Relaxed structures from a DFT study of the reaction O-H* + Si(OEt)4 → O-Si(OEt)3* + EtOH (first ligand exchange) on amorphous InGaZnO4 with 6.9 OH per nm²

They can include metastable forms and reference structures, such as a clean host or a free molecule. Learned potentials proposed many of the starting structures, and made any amorphous part.

A slab (C8Ga12H34In12O59SiZn12), relaxed in r2SCAN+rVV10 with the first 49 atoms held:
138
Lattice="10.829 0 0 0.3179 10.7511 0 0 0 30" pbc="T T F"
H 6.159 1.301 6.038
H 9.985 6.903 6
O 6.706 1.677 6.732
H 1.831 8.44 6.737
O 10.09 6.826 6.95
O 8.868 9.608 7.05
H 6.772 5.285 7.134
O 2.513 8.651 7.381
H 3.297 10.146 7.561
Zn 3.717 7.121 7.902
Zn 6.086 3.032 8.03
O 6.423 4.947 7.963
O 2.601 5.678 8.016
In 7.698 0.346 8.124
Zn 0.766 6.134 8.088
Ga 9.493 8.29 8.071
O 3.888 10.652 8.162
O 5.386 7.717 8.442
O 4.489 2.702 9.114
O 0.259 7.92 9.051
O 1.716 3.176 9.243
Zn 1.709 9.127 9.236
Ga 4.83 9.322 9.173
O 7.258 2.042 9.269
In 2.622 1.39 9.402
H 9.552 5.044 9.396
O 10.501 5.272 9.447
O 6.345 10.305 9.376
O 8.415 7.617 9.45
In 3.377 4.463 9.578
In 6.727 6.307 9.645
O 9.246 10.389 9.787
O 0.994 0.127 9.881
O 3.435 8.629 10.243
In 5.629 1.426 10.6
O 8.09 4.944 10.619
O 4.987 5.459 10.582
Ga 10.218 0.599 10.681
O 9.913 2.411 10.734
Zn 8.079 2.971 10.749
In 10.23 7.105 10.838
In 7.68 9.351 10.783
In 0.573 3.853 10.89
O 3.678 0.929 11.12
O 2.184 5.177 11.183
Zn 4.381 7.154 11.381
O 6.287 7.765 11.385
O 6.467 2.804 11.964
Zn 2.419 8.977 11.968
O 0.564 8.507 11.879
O 6.596 0.078 11.969
O 1.539 2.359 12.116
O 10.4 5.542 12.214
Zn 5.673 4.576 12.286
Ga 8.679 4.977 12.435
O 8.766 8.322 12.442
O 9.967 0.356 12.525
Ga 2.898 1.195 12.861
O 3.293 7.314 12.901
Ga 7.12 7.541 13.082
Ga 10.275 9.348 13.07
O 8.91 3.31 13.212
O 7.183 5.714 13.216
In 2.293 5.419 13.285
O 3.046 10.107 13.325
In 10.773 2.198 13.473
In 6.562 1.262 13.592
O 4.249 4.594 13.643
O 4.475 1.635 13.84
Zn 4.105 8.607 14.138
O 6.008 8.467 14.205
O 1.663 1.356 14.463
O 0.948 4.044 14.536
Ga 4.728 3.227 14.733
O 10.815 9.624 14.811
O 1.387 6.531 14.897
O 6.598 2.935 15.028
Ga 8.405 3.356 15.016
O 7.418 0.032 15.075
Zn 1.897 10.293 15.153
H 1.905 7.252 15.316
O 9.724 2.093 15.438
O 8.393 7.912 15.473
O 9.112 4.913 15.628
Ga 7.04 9.162 15.572
Zn 9.228 0.297 15.726
O 2.919 8.679 15.72
Ga 0.227 5.309 15.81
In 1.556 2.542 16.142
O 3.653 3.159 16.248
Zn 10.315 8.413 16.21
Ga 8.524 6.4 16.553
H 3.375 8.763 16.564
O 1.401 0.602 16.977
H 4.155 2.898 17.05
O 10.352 6.693 16.956
O 6.093 9.088 17.132
O 0.81 4.155 17.242
H 6.825 1.568 17.276
H 4.023 5.716 17.307
O 9.974 10.033 17.349
H 0.598 0.364 17.462
H 6.037 9.942 17.572
O 7.151 6.25 17.697
H 6.71 7.112 17.737
H 1.425 4.508 17.908
H 6.48 3.963 17.969
H 9.305 9.945 18.033
C 7.108 1.915 18.274
H 8.172 2.166 18.255
H 2.434 7.362 18.315
C 3.965 5.844 18.393
H 4.112 7.971 18.388
H 3.298 0.007 18.605
O 4.895 2.796 18.613
C 6.301 3.133 18.658
H 4.977 5.714 18.79
C 3.423 7.204 18.753
O 3.091 4.819 18.915
H 6.959 1.106 18.994
O 2.411 2.433 19.355
Si 3.681 3.42 19.514
C 3.272 0.159 19.685
H 1.23 0.831 19.718
H 6.547 3.473 19.667
H 3.338 7.313 19.837
H 4.259 0.472 20.032
C 2.215 1.185 20.028
H 3.345 9.96 20.164
O 4.264 3.587 21.019
H 2.187 1.37 21.107
H 3.775 5.528 21.539
H 1.664 4.187 21.626
C 3.767 4.526 21.978
C 2.376 4.169 22.454
H 4.477 4.516 22.808
H 2.367 3.173 22.901
H 2.04 4.886 23.206

A slab (C8Ga12H34In12O59SiZn12), relaxed in r2SCAN+rVV10 with the first 49 atoms held:
138
Lattice="10.829 0 0 0.3179 10.7511 0 0 0 30" pbc="T T F"
H 6.159 1.301 6.038
H 9.985 6.903 6
O 6.706 1.677 6.732
H 1.831 8.44 6.737
O 10.09 6.826 6.95
O 8.868 9.608 7.05
H 6.772 5.285 7.134
O 2.513 8.651 7.381
H 3.297 10.146 7.561
Zn 3.717 7.121 7.902
Zn 6.086 3.032 8.03
O 6.423 4.947 7.963
O 2.601 5.678 8.016
In 7.698 0.346 8.124
Zn 0.766 6.134 8.088
Ga 9.493 8.29 8.071
O 3.888 10.652 8.162
O 5.386 7.717 8.442
O 4.489 2.702 9.114
O 0.259 7.92 9.051
O 1.716 3.176 9.243
Zn 1.709 9.127 9.236
Ga 4.83 9.322 9.173
O 7.258 2.042 9.269
In 2.622 1.39 9.402
H 9.552 5.044 9.396
O 10.501 5.272 9.447
O 6.345 10.305 9.376
O 8.415 7.617 9.45
In 3.377 4.463 9.578
In 6.727 6.307 9.645
O 9.246 10.389 9.787
O 0.994 0.127 9.881
O 3.435 8.629 10.243
In 5.629 1.426 10.6
O 8.09 4.944 10.619
O 4.987 5.459 10.582
Ga 10.218 0.599 10.681
O 9.913 2.411 10.734
Zn 8.079 2.971 10.749
In 10.23 7.105 10.838
In 7.68 9.351 10.783
In 0.573 3.853 10.89
O 3.678 0.929 11.12
O 2.184 5.177 11.183
Zn 4.381 7.154 11.381
O 6.287 7.765 11.385
O 6.467 2.804 11.964
Zn 2.419 8.977 11.968
O 0.557 8.508 11.889
O 6.584 0.073 11.976
O 1.537 2.359 12.116
O 10.402 5.543 12.21
Zn 5.675 4.57 12.292
Ga 8.682 4.983 12.436
O 9.963 0.341 12.527
O 8.754 8.316 12.487
Ga 2.891 1.192 12.863
O 3.306 7.322 12.902
Ga 7.091 7.534 13.064
Ga 10.278 9.339 13.101
O 8.906 3.304 13.189
O 7.181 5.713 13.209
In 2.324 5.425 13.277
O 3.055 10.111 13.313
In 10.749 2.185 13.448
In 6.544 1.261 13.605
O 4.273 4.61 13.661
O 4.452 1.652 13.874
Zn 4.109 8.625 14.142
O 6.02 8.418 14.235
O 1.611 1.322 14.447
O 0.984 4.07 14.511
Ga 4.728 3.24 14.77
O 1.373 6.583 14.842
O 10.768 9.591 14.862
O 6.608 2.95 15.008
Ga 8.406 3.403 14.998
O 7.413 0.007 15.068
Zn 1.881 10.289 15.199
H 1.869 7.294 15.295
O 9.712 2.129 15.437
O 9.129 5.019 15.46
Zn 9.209 0.319 15.723
Ga 0.219 5.363 15.723
O 2.954 8.73 15.74
Ga 6.899 9.221 15.656
O 8.226 8.002 16.001
In 1.539 2.564 16.084
O 3.616 3.158 16.258
Zn 10.217 8.469 16.363
H 3.561 8.94 16.468
H 3.517 6.269 16.68
Ga 8.535 6.318 16.674
O 5.579 9.452 16.894
O 1.443 0.681 17.017
H 3.78 3.84 16.956
O 10.369 6.681 16.964
O 0.876 4.235 17.179
H 5.528 10.359 17.21
O 10.027 10.155 17.399
H 0.647 0.444 17.515
H 6.215 3.393 17.517
C 3.831 6.332 17.724
H 8.039 1.749 17.806
H 5.556 1.781 17.828
O 7.479 5.423 17.794
H 4.762 6.903 17.766
H 0.296 4.203 17.945
O 4.107 4.97 18.132
H 9.373 10.131 18.103
C 6.131 2.604 18.265
H 2.605 8.003 18.272
H 6.989 5.908 18.471
H 1.807 6.443 18.463
C 2.757 6.966 18.578
C 7.51 2.148 18.678
H 2.693 2.457 19.058
H 8.084 2.991 19.065
H 7.455 1.369 19.442
O 5.4 3.075 19.404
Si 4.73 4.536 19.583
H 3.05 6.966 19.631
H 1.261 2.123 20.036
H 1.72 4.571 20.012
O 5.75 5.737 20
C 2.29 2.492 20.073
C 2.313 3.895 20.64
H 2.879 1.811 20.687
H 8.266 5.206 20.723
O 3.629 4.434 20.768
C 6.321 5.921 21.301
H 6.604 6.974 21.363
H 7.237 3.974 21.467
C 7.525 5.026 21.503
H 1.882 3.91 21.643
H 5.554 5.733 22.059
H 7.983 5.227 22.474

A slab (C8Ga12H34In12O59SiZn12), relaxed in r2SCAN+rVV10 with the first 49 atoms held:
138
Lattice="10.829 0 0 0.3179 10.7511 0 0 0 30" pbc="T T F"
H 6.159 1.301 6.038
H 9.985 6.903 6
O 6.706 1.677 6.732
H 1.831 8.44 6.737
O 10.09 6.826 6.95
O 8.868 9.608 7.05
H 6.772 5.285 7.134
O 2.513 8.651 7.381
H 3.297 10.146 7.561
Zn 3.717 7.121 7.902
Zn 6.086 3.032 8.03
O 6.423 4.947 7.963
O 2.601 5.678 8.016
In 7.698 0.346 8.124
Zn 0.766 6.134 8.088
Ga 9.493 8.29 8.071
O 3.888 10.652 8.162
O 5.386 7.717 8.442
O 4.489 2.702 9.114
O 0.259 7.92 9.051
O 1.716 3.176 9.243
Zn 1.709 9.127 9.236
Ga 4.83 9.322 9.173
O 7.258 2.042 9.269
In 2.622 1.39 9.402
H 9.552 5.044 9.396
O 10.501 5.272 9.447
O 6.345 10.305 9.376
O 8.415 7.617 9.45
In 3.377 4.463 9.578
In 6.727 6.307 9.645
O 9.246 10.389 9.787
O 0.994 0.127 9.881
O 3.435 8.629 10.243
In 5.629 1.426 10.6
O 8.09 4.944 10.619
O 4.987 5.459 10.582
Ga 10.218 0.599 10.681
O 9.913 2.411 10.734
Zn 8.079 2.971 10.749
In 10.23 7.105 10.838
In 7.68 9.351 10.783
In 0.573 3.853 10.89
O 3.678 0.929 11.12
O 2.184 5.177 11.183
Zn 4.381 7.154 11.381
O 6.287 7.765 11.385
O 6.467 2.804 11.964
Zn 2.419 8.977 11.968
O 0.56 8.507 11.885
O 6.592 0.077 11.972
O 1.537 2.364 12.127
O 10.403 5.542 12.211
Zn 5.674 4.573 12.282
Ga 8.683 4.979 12.435
O 9.967 0.348 12.527
O 8.762 8.318 12.471
Ga 2.898 1.194 12.862
O 3.293 7.317 12.9
Ga 7.106 7.532 13.066
Ga 10.282 9.344 13.09
O 8.912 3.312 13.209
O 7.186 5.71 13.215
In 2.299 5.425 13.284
O 3.053 10.111 13.316
In 10.76 2.188 13.47
In 6.558 1.262 13.599
O 4.256 4.602 13.636
O 4.467 1.652 13.852
Zn 4.107 8.615 14.136
O 6.014 8.436 14.203
O 1.637 1.333 14.462
O 0.962 4.055 14.54
Ga 4.742 3.247 14.741
O 10.803 9.605 14.843
O 1.36 6.553 14.877
O 6.608 2.941 15.027
Ga 8.41 3.379 15.016
O 7.417 0.014 15.069
Zn 1.907 10.295 15.192
H 1.872 7.274 15.297
O 9.709 2.098 15.435
O 9.118 4.962 15.581
Ga 6.949 9.191 15.609
Zn 9.215 0.298 15.734
O 2.948 8.712 15.731
Ga 0.218 5.326 15.801
O 8.307 7.964 15.766
In 1.59 2.566 16.101
O 3.658 3.186 16.245
Zn 10.27 8.435 16.289
H 3.519 8.875 16.494
Ga 8.525 6.361 16.661
O 5.71 9.301 16.942
O 1.499 0.674 17.041
O 10.361 6.684 16.994
H 4.155 3.227 17.093
H 6.196 1.527 17.186
O 0.762 4.125 17.225
H 2.715 6.804 17.328
H 5.694 10.178 17.335
O 10.04 10.096 17.383
H 0.685 0.448 17.516
H 6.493 6.476 17.812
O 7.264 5.898 17.853
H 1.25 4.421 18.007
H 9.398 10.021 18.094
C 6.375 1.55 18.264
H 7.042 3.613 18.294
H 7.372 1.139 18.444
C 2.863 6.769 18.409
O 5.005 3.508 18.518
O 4.041 5.978 18.646
H 3.971 8.6 18.602
H 2.207 8.796 18.653
H 5.644 0.92 18.78
C 6.311 2.967 18.782
H 1.988 6.289 18.856
C 3.04 8.161 18.968
H 2.743 1.905 19.184
H 0.338 2.569 19.31
Si 4.129 4.563 19.415
O 2.617 3.952 19.502
H 6.488 2.991 19.861
C 2.392 2.6 19.955
H 3.067 8.145 20.059
C 0.92 2.398 20.217
H 6.637 5.398 20.302
H 0.745 1.373 20.548
H 5.235 7.373 20.807
H 2.975 2.429 20.866
O 4.768 4.674 20.899
H 0.569 3.081 20.991
C 5.983 5.392 21.182
C 5.687 6.807 21.621
H 6.614 7.306 21.912
H 6.485 4.836 21.977
H 5.007 6.811 22.474

A slab (C8Ga12H34In12O59SiZn12), relaxed in r2SCAN+rVV10 with the first 49 atoms held:
138
Lattice="10.829 0 0 0.3179 10.7511 0 0 0 30" pbc="T T F"
H 6.159 1.301 6.038
H 9.985 6.903 6
O 6.706 1.677 6.732
H 1.832 8.44 6.737
O 10.09 6.826 6.95
O 8.868 9.608 7.05
H 6.772 5.285 7.134
O 2.513 8.651 7.381
H 3.297 10.146 7.561
Zn 3.717 7.121 7.902
Zn 6.086 3.032 8.03
O 6.423 4.947 7.963
O 2.601 5.678 8.016
In 7.698 0.346 8.124
Zn 0.766 6.134 8.088
Ga 9.493 8.29 8.071
O 3.888 10.652 8.162
O 5.386 7.717 8.442
O 4.489 2.702 9.114
O 0.259 7.92 9.051
O 1.716 3.176 9.243
Zn 1.709 9.127 9.236
Ga 4.83 9.322 9.173
O 7.258 2.042 9.269
In 2.622 1.39 9.402
H 9.552 5.044 9.396
O 10.501 5.272 9.447
O 8.415 7.617 9.45
O 6.345 10.305 9.376
In 3.377 4.463 9.578
In 6.727 6.307 9.645
O 9.246 10.39 9.787
O 0.994 0.127 9.881
O 3.435 8.628 10.243
In 5.629 1.426 10.6
O 8.09 4.944 10.619
O 4.987 5.459 10.582
Ga 10.218 0.599 10.681
O 9.913 2.411 10.734
Zn 8.079 2.971 10.749
In 10.23 7.105 10.838
In 7.68 9.351 10.783
In 0.573 3.853 10.89
O 3.678 0.929 11.12
O 2.184 5.177 11.183
Zn 4.381 7.154 11.381
O 6.286 7.765 11.385
O 6.467 2.804 11.964
Zn 2.419 8.978 11.968
O 0.559 8.507 11.887
O 6.589 0.076 11.972
O 1.538 2.355 12.115
O 10.399 5.542 12.21
Zn 5.675 4.573 12.283
Ga 8.681 4.978 12.437
O 9.964 0.347 12.527
O 8.76 8.32 12.477
Ga 2.895 1.193 12.864
O 3.295 7.317 12.898
Ga 7.103 7.536 13.067
Ga 10.282 9.344 13.094
O 8.901 3.301 13.198
O 7.185 5.714 13.215
In 2.308 5.421 13.283
O 3.053 10.11 13.317
In 10.757 2.189 13.455
In 6.552 1.267 13.598
O 4.264 4.605 13.642
O 4.461 1.654 13.863
Zn 4.109 8.615 14.132
O 6.017 8.442 14.21
O 1.627 1.328 14.458
O 0.951 4.054 14.5
Ga 4.735 3.248 14.754
O 10.8 9.604 14.848
O 1.389 6.546 14.887
O 6.605 2.946 15.03
Ga 8.409 3.38 15.008
O 7.425 0.023 15.06
Zn 1.91 10.292 15.202
H 1.909 7.252 15.323
O 9.723 2.114 15.439
O 9.13 4.975 15.522
Ga 6.94 9.214 15.616
Zn 9.222 0.312 15.729
O 2.968 8.712 15.734
Ga 0.221 5.325 15.771
O 8.282 7.976 15.802
In 1.542 2.568 16.093
O 3.618 3.184 16.234
Zn 10.246 8.446 16.297
H 3.538 8.859 16.502
Ga 8.523 6.345 16.627
O 1.468 0.676 17.034
O 10.35 6.684 16.971
O 5.731 9.371 16.97
H 3.958 3.49 17.102
O 0.798 4.171 17.222
H 5.846 1.908 17.295
H 5.64 10.286 17.252
O 10 10.105 17.39
H 0.667 0.446 17.527
H 1.896 7.855 17.729
H 1.445 4.602 17.813
O 7.3 5.75 17.793
H 6.542 6.335 17.904
H 9.316 10.039 18.063
C 5.78 1.823 18.382
H 4.894 1.24 18.648
H 6.666 1.286 18.73
H 6.572 3.811 18.708
O 4.508 3.865 18.67
C 2.065 7.911 18.804
O 2.561 5.52 18.875
C 5.739 3.185 19.034
H 3.103 8.2 18.98
H 0.709 6.305 19.239
H 1.408 8.686 19.207
C 1.745 6.583 19.442
H 6.561 8.423 19.457
Si 3.963 5.103 19.595
O 4.978 6.358 19.613
H 2.95 2.195 20.105
H 5.765 3.087 20.125
H 6.874 6.097 20.364
H 1.903 6.609 20.526
C 6.278 8.164 20.479
C 5.98 6.687 20.584
H 5.399 8.756 20.744
H 1.725 4.125 21.109
O 3.733 4.64 21.137
C 2.917 2.331 21.187
H 7.094 8.431 21.154
H 2.112 1.706 21.579
H 3.86 1.985 21.613
C 2.666 3.779 21.552
H 5.617 6.422 21.581
H 2.587 3.896 22.635

A slab (C6Ga12H28In12O58SiZn12), relaxed in r2SCAN+rVV10 with the first 49 atoms held:
129
Lattice="10.829 0 0 0.3179 10.7511 0 0 0 30" pbc="T T F"
H 6.159 1.301 6.038
H 9.985 6.903 6
O 6.706 1.677 6.732
H 1.831 8.44 6.737
O 10.09 6.826 6.95
O 8.868 9.608 7.05
H 6.772 5.285 7.134
O 2.513 8.651 7.381
H 3.297 10.146 7.561
Zn 3.717 7.121 7.902
Zn 6.086 3.032 8.03
O 6.423 4.947 7.963
O 2.601 5.678 8.016
In 7.698 0.346 8.124
Zn 0.766 6.134 8.088
Ga 9.493 8.29 8.071
O 3.888 10.652 8.162
O 5.386 7.717 8.442
O 4.489 2.702 9.114
O 0.259 7.92 9.051
O 1.716 3.176 9.243
Zn 1.709 9.127 9.236
Ga 4.83 9.322 9.173
O 7.258 2.042 9.269
In 2.622 1.39 9.402
H 9.552 5.044 9.396
O 10.501 5.272 9.447
O 6.345 10.305 9.376
O 8.415 7.617 9.45
In 3.377 4.463 9.578
In 6.727 6.307 9.645
O 9.246 10.389 9.787
O 0.994 0.127 9.881
O 3.435 8.629 10.243
In 5.629 1.426 10.6
O 8.09 4.944 10.619
O 4.987 5.459 10.582
Ga 10.218 0.599 10.681
O 9.913 2.411 10.734
Zn 8.079 2.971 10.749
In 10.23 7.105 10.838
In 7.68 9.351 10.783
In 0.573 3.853 10.89
O 3.678 0.929 11.12
O 2.184 5.177 11.183
Zn 4.381 7.154 11.381
O 6.287 7.765 11.385
O 6.467 2.804 11.964
Zn 2.419 8.977 11.968
O 0.561 8.505 11.884
O 6.585 0.078 11.969
O 1.542 2.362 12.118
O 10.399 5.537 12.211
Zn 5.674 4.573 12.293
Ga 8.681 4.972 12.439
O 9.968 0.341 12.523
O 8.762 8.315 12.463
Ga 2.899 1.196 12.866
O 3.306 7.32 12.906
Ga 7.108 7.531 13.065
Ga 10.279 9.337 13.095
O 8.905 3.294 13.203
O 7.183 5.709 13.213
In 2.32 5.424 13.281
O 3.051 10.111 13.316
In 10.752 2.178 13.442
In 6.554 1.269 13.595
O 4.273 4.607 13.669
O 4.457 1.652 13.884
Zn 4.107 8.626 14.142
O 6.014 8.469 14.182
O 1.63 1.332 14.451
O 0.973 4.069 14.522
Ga 4.74 3.238 14.775
O 10.806 9.595 14.84
O 1.376 6.578 14.854
O 7.475 0.015 15.008
O 6.611 2.94 15.02
Ga 8.412 3.375 15.017
Zn 1.877 10.287 15.175
H 1.887 7.278 15.309
O 9.75 2.123 15.448
O 9.138 4.966 15.521
Ga 7.012 9.201 15.55
Ga 0.22 5.364 15.742
O 8.322 7.93 15.683
O 2.948 8.724 15.743
Zn 9.242 0.32 15.759
In 1.486 2.557 16.089
O 3.608 3.193 16.274
Zn 10.248 8.449 16.313
H 3.475 8.909 16.529
Ga 8.511 6.343 16.616
H 3.653 3.99 16.818
H 4.309 6.581 16.918
O 5.837 9.382 16.923
O 1.401 0.672 17.012
O 10.347 6.676 16.97
O 0.953 4.27 17.192
O 9.935 10.079 17.389
H 0.634 0.433 17.552
H 6.549 1.153 17.703
O 7.262 5.698 17.708
H 2.935 5.949 17.849
H 4.092 0.838 17.906
C 3.988 6.239 17.905
H 9.151 9.922 17.943
H 0.429 4.293 17.999
H 5.806 2.657 18.234
H 4.596 5.372 18.181
H 6.746 6.38 18.162
C 6.005 1.624 18.528
Si 6.051 9.188 18.496
H 3.54 8.203 18.698
C 4.705 0.897 18.81
O 7.663 9.194 18.819
C 4.165 7.333 18.939
O 5.541 7.725 19.034
O 5.233 10.321 19.322
H 6.644 1.635 19.413
H 9.798 7.744 19.468
H 4.128 1.422 19.574
H 3.856 6.983 19.927
H 8.361 6.836 19.958
C 8.982 7.702 20.193
C 8.166 8.971 20.153
H 8.776 9.841 20.415
H 7.329 8.925 20.857
H 9.411 7.564 21.187

A slab (C6Ga12H28In12O58SiZn12), relaxed in r2SCAN+rVV10 with the first 49 atoms held:
129
Lattice="10.829 0 0 0.3179 10.7511 0 0 0 30" pbc="T T F"
H 6.159 1.301 6.038
H 9.985 6.903 6
O 6.706 1.677 6.732
H 1.831 8.44 6.737
O 10.09 6.826 6.95
O 8.868 9.608 7.05
H 6.772 5.285 7.134
O 2.513 8.651 7.381
H 3.297 10.146 7.561
Zn 3.717 7.121 7.902
Zn 6.086 3.032 8.03
O 6.423 4.947 7.963
O 2.601 5.678 8.016
In 7.698 0.346 8.124
Zn 0.766 6.134 8.088
Ga 9.493 8.29 8.071
O 3.888 10.652 8.162
O 5.386 7.717 8.442
O 4.489 2.702 9.114
O 0.259 7.92 9.051
O 1.716 3.176 9.243
Zn 1.709 9.127 9.236
Ga 4.83 9.322 9.173
O 7.258 2.042 9.269
In 2.622 1.39 9.402
H 9.552 5.044 9.396
O 10.501 5.272 9.447
O 6.345 10.305 9.376
O 8.415 7.617 9.45
In 3.377 4.463 9.578
In 6.727 6.307 9.645
O 9.246 10.389 9.787
O 0.994 0.127 9.881
O 3.435 8.629 10.243
In 5.629 1.426 10.6
O 8.09 4.944 10.619
O 4.987 5.459 10.582
Ga 10.218 0.599 10.681
O 9.913 2.411 10.734
Zn 8.079 2.971 10.749
In 10.23 7.105 10.838
In 7.68 9.351 10.783
In 0.573 3.853 10.89
O 3.678 0.929 11.12
O 2.184 5.177 11.183
Zn 4.381 7.154 11.381
O 6.287 7.765 11.385
O 6.467 2.804 11.964
Zn 2.419 8.977 11.968
O 0.562 8.504 11.884
O 6.584 0.077 11.969
O 1.543 2.363 12.117
O 10.399 5.537 12.211
Zn 5.674 4.572 12.294
Ga 8.681 4.973 12.439
O 9.968 0.342 12.523
O 8.763 8.315 12.462
Ga 2.898 1.196 12.865
O 3.307 7.32 12.907
Ga 7.108 7.531 13.067
Ga 10.279 9.337 13.093
O 8.905 3.296 13.204
O 7.183 5.709 13.214
In 2.321 5.424 13.281
O 3.051 10.112 13.316
In 10.753 2.18 13.44
In 6.554 1.268 13.594
O 4.273 4.606 13.672
O 4.457 1.65 13.882
Zn 4.108 8.631 14.139
O 6.014 8.466 14.189
O 1.631 1.332 14.449
O 0.977 4.069 14.521
Ga 4.74 3.235 14.776
O 10.807 9.596 14.837
O 1.375 6.58 14.851
O 7.476 0.01 15.002
O 6.613 2.938 15.021
Ga 8.413 3.376 15.017
Zn 1.875 10.288 15.176
H 1.887 7.278 15.307
O 9.753 2.125 15.448
O 9.142 4.966 15.525
Ga 7.023 9.194 15.551
Ga 0.222 5.362 15.742
O 8.327 7.914 15.665
O 2.953 8.73 15.743
Zn 9.237 0.324 15.751
In 1.487 2.554 16.087
O 3.61 3.18 16.277
Zn 10.249 8.447 16.307
H 3.475 8.916 16.532
Ga 8.518 6.342 16.623
H 3.658 3.973 16.826
H 4.312 6.584 16.821
O 1.401 0.668 17.011
O 10.355 6.678 16.973
O 5.887 9.371 16.954
O 0.952 4.265 17.192
O 9.932 10.081 17.375
H 0.627 0.427 17.54
H 6.621 1.081 17.719
O 7.306 5.683 17.747
H 2.929 5.922 17.721
C 3.979 6.219 17.797
H 4.17 0.781 17.993
H 0.428 4.286 17.998
H 9.181 9.914 17.966
H 4.594 5.353 18.065
H 6.757 6.35 18.184
H 5.898 2.591 18.261
Si 6.099 9.105 18.516
C 6.103 1.559 18.556
H 3.53 8.171 18.622
O 7.709 8.984 18.845
C 4.812 0.835 18.878
C 4.136 7.288 18.859
O 5.512 7.653 19.002
H 6.766 1.574 19.423
H 10.024 7.75 19.363
O 5.353 10.258 19.38
H 4.261 1.36 19.662
H 3.795 6.919 19.83
H 10.116 9.396 20.013
C 8.155 8.498 20.131
C 9.661 8.414 20.151
H 7.713 7.512 20.301
H 7.785 9.176 20.907
H 9.991 8.019 21.114

A slab (C6Ga12H28In12O58SiZn12), relaxed in r2SCAN+rVV10 with the first 49 atoms held:
129
Lattice="10.829 0 0 0.3179 10.7511 0 0 0 30" pbc="T T F"
H 6.159 1.301 6.038
H 9.985 6.903 6
O 6.706 1.677 6.732
H 1.831 8.44 6.737
O 10.09 6.826 6.95
O 8.868 9.608 7.05
H 6.772 5.285 7.134
O 2.513 8.651 7.381
H 3.297 10.146 7.561
Zn 3.717 7.121 7.902
Zn 6.086 3.032 8.03
O 6.423 4.947 7.963
O 2.601 5.678 8.016
In 7.698 0.346 8.124
Zn 0.766 6.134 8.088
Ga 9.493 8.29 8.071
O 3.888 10.652 8.162
O 5.386 7.717 8.442
O 4.489 2.702 9.114
O 0.259 7.92 9.051
O 1.716 3.176 9.243
Zn 1.709 9.127 9.236
Ga 4.83 9.322 9.173
O 7.258 2.042 9.269
In 2.622 1.39 9.402
H 9.552 5.044 9.396
O 10.501 5.272 9.447
O 6.345 10.305 9.376
O 8.415 7.617 9.45
In 3.377 4.463 9.578
In 6.727 6.307 9.645
O 9.246 10.389 9.787
O 0.994 0.127 9.881
O 3.435 8.629 10.243
In 5.629 1.426 10.6
O 8.09 4.944 10.619
O 4.987 5.459 10.582
Ga 10.218 0.599 10.681
O 9.913 2.411 10.734
Zn 8.079 2.971 10.749
In 10.23 7.105 10.838
In 7.68 9.351 10.783
In 0.573 3.853 10.89
O 3.678 0.929 11.12
O 2.184 5.177 11.183
Zn 4.381 7.154 11.381
O 6.287 7.765 11.385
O 6.467 2.804 11.964
Zn 2.419 8.977 11.968
O 0.561 8.506 11.883
O 6.586 0.078 11.969
O 1.542 2.364 12.12
O 10.399 5.536 12.21
Zn 5.674 4.573 12.293
Ga 8.681 4.973 12.439
O 9.969 0.342 12.523
O 8.763 8.315 12.462
Ga 2.9 1.196 12.865
O 3.305 7.32 12.905
Ga 7.108 7.532 13.067
Ga 10.278 9.338 13.094
O 8.908 3.297 13.208
O 7.183 5.71 13.213
In 2.315 5.425 13.28
O 3.051 10.112 13.316
In 10.754 2.178 13.445
In 6.556 1.267 13.596
O 4.269 4.606 13.667
O 4.459 1.651 13.881
Zn 4.108 8.627 14.141
O 6.015 8.473 14.182
O 1.633 1.335 14.454
O 0.97 4.068 14.527
Ga 4.742 3.237 14.77
O 1.358 6.583 14.84
O 10.805 9.597 14.838
O 7.475 0.015 15.012
O 6.613 2.94 15.017
Ga 8.414 3.373 15.021
Zn 1.875 10.289 15.172
H 1.871 7.287 15.288
O 9.753 2.121 15.452
O 9.135 4.961 15.542
Ga 7.014 9.198 15.553
Ga 0.22 5.366 15.748
O 8.326 7.928 15.673
O 2.928 8.711 15.726
Zn 9.241 0.319 15.762
In 1.487 2.559 16.093
O 3.616 3.187 16.275
Zn 10.251 8.447 16.31
H 3.428 8.869 16.534
Ga 8.508 6.348 16.623
H 3.665 3.975 16.828
O 5.844 9.372 16.931
O 1.407 0.672 17.015
O 10.345 6.677 16.977
O 0.987 4.287 17.192
O 9.941 10.077 17.39
H 4.304 7.061 17.514
H 0.638 0.432 17.552
H 6.641 1.124 17.626
O 7.231 5.734 17.705
H 4.188 0.913 17.936
H 9.161 9.915 17.948
H 0.488 4.325 18.013
H 5.989 2.664 18.177
H 6.776 6.428 18.203
C 6.156 1.624 18.469
Si 6.064 9.196 18.505
C 4.276 7.163 18.607
H 2.15 7.446 18.686
H 3.06 8.965 18.656
C 4.84 0.955 18.814
O 7.68 9.151 18.818
H 4.257 6.156 19.031
O 5.508 7.751 19.047
C 3.055 7.944 19.046
H 6.832 1.613 19.327
O 5.327 10.38 19.336
H 9.928 7.887 19.465
H 4.318 1.516 19.593
H 8.571 6.839 19.904
H 3.013 8.012 20.134
C 9.108 7.75 20.174
C 8.181 8.942 20.155
H 8.705 9.855 20.454
H 7.343 8.797 20.844
H 9.534 7.622 21.171
